Relaxed surfaces of Cu2Ir13O30 (Pm)

Miller indices refer to the conventional cell with roughly a = 6.3 Å, b = 3.1 Å, c = 25.2 Å, beta = 92.3°. A slab's termination, or an adsorbate's site, needn't be the most stable one. Unless it was free, the lattice is the bulk crystal's, which may come from another functional.

A (11-3) slab (8 Cu, 52 Ir and 120 O atoms, net moment 0.4 μB), relaxed in r2SCAN with the first 75 atoms held:
180
Lattice="7.0749 0 0 1.9839 26.1218 0 0 0 26.1805" pbc="T T F"
O 5.691 15.385 10.927
Ir 1.757 8.724 11.02
Ir 5.296 8.713 11.025
O 4.95 25.424 10.996
O 0.539 0.617 11.151
O 2.51 3.558 11.231
O 3.903 17.514 11.152
O 1.459 18.847 11.293
O 0.592 5.595 11.418
Ir 1.061 12.185 11.386
Ir 4.599 12.186 11.385
O 6.745 20.975 11.517
O 5.311 6.857 11.627
O 4.3 22.311 11.656
O 3.504 8.989 11.841
Ir 3.904 15.648 11.751
Ir 7.442 15.648 11.751
O 2.506 24.437 11.879
O 1.065 10.325 11.983
O 7.136 25.748 12.026
Ir 3.21 19.111 12.116
Ir 6.747 19.109 12.116
O 6.349 12.449 12.209
O 3.401 1.74 12.275
O 3.906 13.783 12.349
O 5.279 4.534 12.354
O 2.937 5.986 12.509
Ir 2.513 22.582 12.477
Ir 6.052 22.569 12.482
O 2.117 15.911 12.574
O 1.06 8.017 12.719
O 6.749 17.243 12.715
Ir 8.884 26.05 12.836
Ir 5.349 26.051 12.836
O 5.699 9.329 12.871
O 4.96 19.373 12.939
Cu 2.246 3.098 13.075
O 3.903 11.446 13.096
O 2.517 20.709 13.079
O 1.462 12.781 13.236
Ir 4.607 6.088 13.342
Cu 1.068 6.163 13.317
O 7.802 22.835 13.304
O 5.353 24.163 13.443
O 6.748 14.909 13.462
O 4.305 16.242 13.602
O 1.579 0.158 13.671
Ir 3.909 9.57 13.699
Ir 7.445 9.581 13.695
O 6.228 1.474 13.826
O 2.516 18.37 13.827
O 1.124 4.415 13.906
O 7.148 19.704 13.967
O 6.28 6.452 14.093
Ir 3.212 13.042 14.06
Ir 6.75 13.041 14.06
O 5.358 21.832 14.192
O 3.924 7.714 14.302
O 2.914 23.168 14.331
Ir 2.518 16.505 14.425
Ir 6.055 16.504 14.425
O 2.117 9.846 14.516
O 8.194 25.293 14.554
O 3.766 0.483 14.701
O 6.753 11.181 14.658
Ir 1.823 19.967 14.79
Ir 5.36 19.966 14.791
O 2.015 2.597 14.95
O 4.962 13.305 14.883
O 3.892 5.39 15.029
O 2.519 14.639 15.024
O 1.551 6.842 15.184
O 7.806 16.767 15.249
Ir 4.665 23.425 15.157
Ir 8.202 23.438 15.152
O 6.081 3.24 7.258
O 1.79 4.367 7.327
O 3.782 6.296 7.457
O 1.408 7.681 7.554
O 6.649 9.749 7.779
O 4.252 11.098 7.932
Ir 7.27 4.405 8.007
Cu 3.567 4.615 8.224
O 2.436 13.172 8.156
Ir 3.132 7.754 8.348
Ir 6.804 7.949 8.331
O 7.091 14.535 8.291
Cu 5.334 2.062 8.463
O 5.274 16.636 8.51
O 2.86 18.005 8.65
O 1.723 0.106 8.732
Ir 5.979 11.225 8.719
Ir 2.577 11.361 8.732
O 3.629 2.868 8.757
O 6.79 5.994 8.921
O 8.103 20.091 8.874
O 5.682 21.482 9.021
O 4.92 8.109 9.143
Ir 1.747 14.655 9.078
Ir 5.413 14.823 9.083
O 3.824 23.565 9.226
O 2.5 9.461 9.294
Ir 4.591 18.129 9.434
Ir 8.258 18.276 9.45
O 8.473 24.917 9.385
O 7.765 11.568 9.514
O 4.639 0.887 9.693
O 6.553 3.696 9.705
O 5.334 12.913 9.659
Ir 7.421 21.579 9.796
Ir 4.007 21.795 9.815
O 4.282 5.247 9.868
O 3.532 15.019 9.877
O 2.373 7.147 10.041
O 8.178 16.365 10.017
Ir 3.166 25.234 10.094
O 7.078 8.469 10.222
O 6.376 18.477 10.242
Ir 6.818 25.182 10.211
O 3.945 19.843 10.375
Cu 3.517 2.23 10.49
O 5.3 10.594 10.453
O 2.841 11.916 10.592
O 2.133 21.935 10.612
Ir 5.989 5.25 10.699
Cu 2.496 5.316 10.707
O 8.138 14.057 10.818
O 6.777 23.276 10.751
O 6.751 8.902 15.43
O 5.357 18.095 15.358
Ir 1.997 0.782 15.521
Ir 5.515 0.773 15.485
O 4.291 10.208 15.56
O 3.58 20.246 15.582
Cu 0.939 3.971 15.71
O 8.195 21.562 15.722
O 2.478 12.303 15.796
Cu 6.726 6.982 15.909
O 7.122 13.672 15.934
O 6.419 23.703 15.951
Ir 3.243 6.88 16.092
O 3.964 25.01 16.075
O 5.317 15.785 16.162
O 0.209 0.947 16.318
O 2.889 17.136 16.298
O 4.877 2.36 16.383
O 6.923 5.253 16.384
Ir 2.416 10.33 16.367
Ir 6.083 10.547 16.364
O 8.161 19.244 16.523
O 4.932 7.319 16.659
Ir 5.24 13.86 16.729
Ir 1.833 14.018 16.74
O 5.727 20.594 16.66
O 3.922 22.72 16.896
O 2.605 8.592 17.002
O 8.572 24.055 17.037
O 7.816 10.659 17.146
Ir 8.082 17.329 17.092
Ir 4.673 17.5 17.096
O 6.795 26.115 17.248
O 5.396 12.048 17.293
O 2.42 1.314 17.366
O 2.705 5.849 17.395
Ir 3.842 20.804 17.443
O 0.875 3.39 17.518
O 3.564 14.135 17.527
Ir 7.513 20.939 17.456
O 8.225 15.513 17.662
Ir 6.68 24.222 17.842
Ir 3.276 24.447 17.831
O 6.404 17.616 17.884
Ir 4.223 1.663 18.032
O 3.987 18.989 18.012
Ir 0.502 1.697 18.091
O 2.169 21.07 18.243
O 6.829 22.421 18.385
O 5.002 24.529 18.625
O 2.617 25.963 18.716
O 5.905 1.973 18.846
